Relaxed structures: Fm-3m SnF3(100) on Fm-3m PbSe(100)

1 cell of SnF3(100) on 2 of PbSe(100), with [01-1] along [001]; the film is strained by +0.1% and +0.1% in the plane and +0.2% along its normal. The learned potential PET-MAD placed the film on the substrate, for up to three pairs of terminations. DFT then relaxed up to 6 Å on each side of the interface, with the rest of the substrate held and the rest of the film rigid, and the same atoms of each slab alone.

The strained slab of Fm-3m SnF3(100) alone (30 F and 10 Sn atoms), relaxed in r2SCAN+rVV10:
40
Lattice="4.3452 4.3452 0 -4.3452 4.3452 0 0 0 33.6" pbc="T T F"
F -2.518 4.224 6.585
F -0.153 4.481 8.239
Sn 2.237 4.521 8.291
F -2.172 6.506 8.31
Sn -2.156 4.494 8.431
F -2.129 2.516 8.828
F -4.124 4.508 8.895
F 1.95 4.288 10.417
F -1.8 4.785 10.351
F -0.058 4.037 12.442
Sn -2.431 4.267 12.449
Sn 1.914 4.267 12.449
F 2.139 2.295 12.451
F 3.885 4.496 12.458
F 1.68 6.238 12.453
F 1.908 4.265 14.434
F -2.425 4.268 14.814
F 1.679 1.892 16.804
F -2.207 2.295 16.802
Sn -2.432 4.267 16.799
Sn 1.914 4.267 16.8
F -0.46 4.496 16.809
F -0.058 8.382 16.792
F -2.437 4.265 18.785
F 1.92 4.268 19.165
F -0.058 4.037 21.143
Sn 1.914 4.267 21.15
F 2.139 2.295 21.152
Sn -2.431 4.267 21.15
F 3.885 4.496 21.159
F 1.68 6.238 21.154
F 1.925 4.275 23.179
F -1.761 4.803 23.248
F -4.116 4.509 24.647
F -2.116 2.515 24.742
Sn -2.156 4.488 25.169
Sn 2.27 4.529 25.318
F -2.179 6.496 25.307
F -0.163 4.479 25.404
F -2.603 4.182 26.999
